Relaxed structures from a DFT study of N on O's site next to Zn on In's site in In2O3 (Ia-3)

They can include metastable forms, forms that only their symmetry keeps from distorting, and reference structures, such as a clean host or a free molecule. Many lattices were held, and may come from another functional. Learned potentials proposed many of the starting structures, and made any amorphous part.

A supercell with the defect (31 In, 1 N, 47 O and 1 Zn atoms, charge +1, net moment 1 μB), relaxed in HSE06:
80
Lattice="0 10.157 0 0 0 -10.157 -10.157 0 0" pbc="T T T"
In -5.11 0.019 -10.153
In -5.038 5.067 -10.154
In -0.081 0.028 -10.101
In -10.079 5.088 -10.147
In -2.554 7.362 -10.118
In -7.551 7.871 -10.069
O -6.531 1.327 -9.199
O -3.627 3.758 -9.189
O -8.662 6.392 -9.1
O -1.468 8.881 -9.102
O -1.001 1.482 -8.818
O -9.16 3.634 -8.833
O -1.319 6.068 -8.753
O -4.098 6.519 -8.808
O -6.039 8.739 -8.788
O -8.824 9.163 -8.835
O -3.758 0.992 -8.733
O -6.398 4.092 -8.735
In -5.075 2.546 -7.962
In -0.003 7.614 -7.932
In -2.228 0.035 -7.576
In -7.924 5.058 -7.584
In -2.858 5.1 -7.617
In -7.291 10.146 -7.622
In 0 2.557 -7.276
In -5.066 7.618 -7.244
O -8.828 0.951 -6.518
O -1.326 4.131 -6.493
O -6.403 6.061 -6.487
O -3.74 9.181 -6.48
O -6.054 1.417 -6.44
O -4.097 3.666 -6.436
O -9.181 6.516 -6.387
O -0.961 8.728 -6.39
O -1.415 1.352 -6.059
O -8.731 3.735 -6.064
O -3.621 6.423 -6.028
O -6.53 8.819 -6.033
In -5.069 0.002 -5.093
In -0.01 0.007 -5.06
In -7.6 2.21 -5.119
In -2.548 2.876 -5.109
In -10.14 5.08 -5.053
In -5.08 5.079 -5.092
In -7.619 7.277 -5.04
In -2.527 7.962 -5.037
O -3.647 1.342 -4.115
O -6.5 3.735 -4.12
O -1.412 6.415 -3.984
O -8.732 8.832 -3.988
O -9.162 1.461 -3.766
O -0.985 3.625 -3.756
O -6.381 0.991 -3.679
O -3.762 4.093 -3.68
O -8.806 6.042 -3.66
O -6.034 6.492 -3.723
O -4.125 8.739 -3.721
O -1.345 9.202 -3.666
Zn -10.149 7.625 -3.197
In -5.071 2.544 -2.893
In -2.883 0 -2.551
In -7.906 0.071 -2.622
In -2.238 5.021 -2.605
In -7.276 5.066 -2.555
In -0.005 2.532 -2.214
In -5.079 7.609 -2.197
O -1.356 1.005 -1.411
O -8.788 4.029 -1.43
O -3.605 6.081 -1.41
O -6.601 9.129 -1.392
O -4.114 1.424 -1.344
O -6.034 3.653 -1.343
O -9.792 8.041 -1.125
O -8.767 1.193 -1.002
O -1.404 3.844 -1.004
O -6.44 6.394 -0.966
N -0.542 7.029 -1.015
O -3.742 8.839 -0.966
In -2.552 2.233 -0.008
In -7.607 2.855 -0.009

A supercell with the defect (31 In, 1 N, 47 O and 1 Zn atoms, charge +1, net moment 1 μB), relaxed in PBEsol:
80
Lattice="0 10.157 0 0 0 -10.157 -10.157 0 0" pbc="T T T"
In -0.072 0.027 -10.101
In -2.534 7.359 -10.14
In -7.554 7.878 -10.068
O -6.528 1.331 -9.198
O -3.631 3.756 -9.196
O -8.67 6.399 -9.097
O -1.46 8.874 -9.102
O -0.999 1.478 -8.815
O -9.169 3.643 -8.836
O -1.317 6.068 -8.783
O -4.093 6.522 -8.817
O -6.032 8.743 -8.787
O -8.818 9.172 -8.814
O -3.752 0.988 -8.739
O -6.402 4.101 -8.741
In -5.078 2.546 -7.97
In -0.001 7.617 -7.932
In -2.225 0.035 -7.575
In -7.935 5.054 -7.585
In -2.86 5.102 -7.629
In -7.288 10.147 -7.617
In -10.156 2.554 -7.275
In -5.068 7.615 -7.246
O -8.83 0.942 -6.506
O -1.331 4.136 -6.501
O -6.414 6.061 -6.488
O -3.74 9.18 -6.481
O -6.05 1.416 -6.441
O -4.102 3.669 -6.445
O -9.19 6.509 -6.386
O -0.964 8.727 -6.387
O -8.738 3.73 -6.057
O -1.41 1.349 -6.05
O -3.625 6.42 -6.031
O -6.536 8.816 -6.024
In -7.605 2.199 -5.116
In -2.554 2.876 -5.117
In -10.146 5.077 -5.053
In -5.087 5.077 -5.1
In -5.071 10.156 -5.094
In -7.632 7.275 -5.033
In -2.532 7.96 -5.037
In -0.013 10.149 -5.047
O -3.65 1.339 -4.12
O -6.504 3.731 -4.127
O -1.421 6.408 -3.994
O -8.764 8.8 -3.955
O -9.17 1.448 -3.759
O -0.986 3.62 -3.76
O -6.39 0.981 -3.68
O -3.768 4.092 -3.689
O -6.037 6.489 -3.726
O -4.131 8.737 -3.724
O -8.824 6.043 -3.644
O -1.341 9.178 -3.641
Zn -0.021 7.591 -3.151
In -5.076 2.54 -2.898
In -7.916 0.058 -2.611
In -2.242 5.013 -2.609
In -7.275 5.064 -2.558
In -2.886 10.154 -2.55
In -0.007 2.529 -2.211
In -5.083 7.61 -2.196
O -1.355 1.001 -1.412
O -8.788 4.029 -1.436
O -3.607 6.082 -1.417
O -6.586 9.134 -1.392
O -4.117 1.422 -1.349
O -6.031 3.657 -1.348
N -0.504 7.066 -1.091
O -9.733 8.086 -1.058
O -8.761 1.203 -0.993
O -1.404 3.845 -1.003
O -6.448 6.396 -0.966
O -3.733 8.837 -0.966
In -5.109 0.019 0.001
In -2.55 2.231 -0.011
In -7.609 2.86 -0.009
In -10.073 5.109 -0.018
In -5.039 5.072 -0.002

A supercell with the defect (31 In, 1 N, 47 O and 1 Zn atoms, charge +1, net moment 1 μB), relaxed in RPBE:
80
Lattice="0 10.157 0 0 0 -10.157 -10.157 0 0" pbc="T T T"
In -0.072 0.023 -10.105
In -2.535 7.356 -10.142
In -7.559 7.882 -10.074
O -6.539 1.324 -9.2
O -3.622 3.762 -9.199
O -8.661 6.391 -9.1
O -1.473 8.877 -9.105
O -0.995 1.487 -8.819
O -9.174 3.629 -8.841
O -1.313 6.061 -8.781
O -4.099 6.533 -8.823
O -6.027 8.732 -8.794
O -8.823 9.175 -8.806
O -3.757 0.982 -8.73
O -6.399 4.105 -8.733
In -5.078 2.545 -7.973
In -0.002 7.616 -7.933
In -2.224 0.039 -7.573
In -7.936 5.048 -7.581
In -2.861 5.103 -7.631
In -7.287 10.145 -7.618
In -10.155 2.553 -7.271
In -5.068 7.615 -7.245
O -8.837 0.935 -6.517
O -1.325 4.144 -6.511
O -6.41 6.057 -6.499
O -3.744 9.183 -6.492
O -6.045 1.426 -6.435
O -4.107 3.659 -6.44
O -9.195 6.519 -6.38
O -0.96 8.717 -6.382
O -1.417 1.346 -6.04
O -8.73 3.733 -6.046
O -3.613 6.414 -6.028
O -6.547 8.822 -6.021
In -5.071 -0.001 -5.094
In -7.605 2.194 -5.113
In -2.554 2.882 -5.115
In -5.085 5.078 -5.1
In -10.147 5.079 -5.05
In -7.632 7.275 -5.033
In -2.531 7.962 -5.036
In -0.01 10.148 -5.046
O -3.638 1.335 -4.125
O -6.514 3.736 -4.131
O -1.434 6.405 -3.999
O -8.747 8.807 -3.967
O -9.174 1.457 -3.761
O -0.982 3.611 -3.761
O -6.383 0.973 -3.663
O -3.772 4.102 -3.673
O -6.032 6.5 -3.732
O -4.135 8.727 -3.73
O -8.832 6.041 -3.627
O -1.331 9.183 -3.625
Zn -0.018 7.595 -3.149
In -5.075 2.541 -2.899
In -7.923 0.054 -2.605
In -2.234 5.018 -2.601
In -7.274 5.065 -2.559
In -2.886 10.154 -2.551
In -0.008 2.528 -2.208
In -5.084 7.611 -2.195
O -1.349 0.995 -1.422
O -8.793 4.033 -1.448
O -3.614 6.083 -1.424
O -6.578 9.133 -1.4
O -4.12 1.433 -1.343
O -6.028 3.645 -1.341
N -0.506 7.063 -1.097
O -9.722 8.095 -1.073
O -8.749 1.197 -0.983
O -1.413 3.85 -0.991
O -6.463 6.389 -0.965
O -3.72 8.843 -0.964
In -5.11 0.019 -0.001
In -2.549 2.23 -0.012
In -7.61 2.857 -0.011
In -10.07 5.108 -0.019
In -5.04 5.073 -0.004

A supercell with the defect (31 In, 1 N, 47 O and 1 Zn atoms, charge +1, net moment 1 μB), relaxed in r2SCAN:
80
Lattice="0 10.157 0 0 0 -10.157 -10.157 0 0" pbc="T T T"
In -0.074 0.019 -10.109
In -2.55 7.361 -10.125
In -7.561 7.874 -10.077
O -6.527 1.328 -9.201
O -3.63 3.756 -9.196
O -8.671 6.393 -9.099
O -1.462 8.873 -9.104
O -0.994 1.476 -8.817
O -9.168 3.634 -8.833
O -1.322 6.065 -8.774
O -4.103 6.519 -8.812
O -6.035 8.736 -8.793
O -8.82 9.171 -8.824
O -3.753 0.983 -8.735
O -6.403 4.1 -8.737
In -5.076 2.545 -7.968
In -0.002 7.615 -7.932
In -2.224 0.036 -7.576
In -7.931 5.053 -7.581
In -2.861 5.1 -7.625
In -7.289 10.145 -7.622
In 0 2.553 -7.273
In -5.069 7.618 -7.246
O -8.828 0.943 -6.512
O -1.329 4.139 -6.499
O -6.41 6.058 -6.489
O -3.739 9.183 -6.485
O -6.049 1.418 -6.44
O -4.104 3.666 -6.44
O -9.191 6.514 -6.384
O -0.959 8.727 -6.387
O -8.737 3.732 -6.053
O -1.413 1.352 -6.048
O -3.623 6.422 -6.026
O -6.533 8.819 -6.026
In -5.069 0.002 -5.094
In -0.01 -0.001 -5.053
In -7.602 2.204 -5.116
In -2.551 2.88 -5.111
In -10.146 5.082 -5.05
In -5.083 5.079 -5.095
In -7.625 7.277 -5.035
In -2.529 7.961 -5.035
O -3.647 1.343 -4.122
O -6.503 3.734 -4.127
O -1.417 6.418 -3.984
O -8.743 8.816 -3.976
O -9.169 1.454 -3.761
O -0.982 3.626 -3.756
O -6.384 0.982 -3.675
O -3.763 4.099 -3.679
O -6.032 6.493 -3.724
O -4.13 8.738 -3.723
O -8.818 6.042 -3.646
O -1.339 9.194 -3.649
Zn -0.003 7.615 -3.172
In -5.073 2.543 -2.896
In -2.883 0 -2.55
In -7.913 0.062 -2.614
In -2.237 5.022 -2.602
In -7.277 5.066 -2.555
In -0.006 2.531 -2.212
In -5.081 7.611 -2.196
O -1.355 1.002 -1.415
O -8.789 4.03 -1.433
O -3.609 6.081 -1.413
O -6.589 9.131 -1.398
O -4.118 1.425 -1.346
O -6.031 3.653 -1.345
N -0.522 7.047 -1.063
O -9.743 8.075 -1.107
O -8.758 1.198 -0.992
O -1.407 3.845 -0.996
O -6.451 6.392 -0.962
O -3.732 8.84 -0.963
In -5.11 0.017 0.001
In -2.549 2.23 -0.009
In -7.609 2.854 -0.009
In -10.076 5.094 -0.001
In -5.042 5.069 -0.001
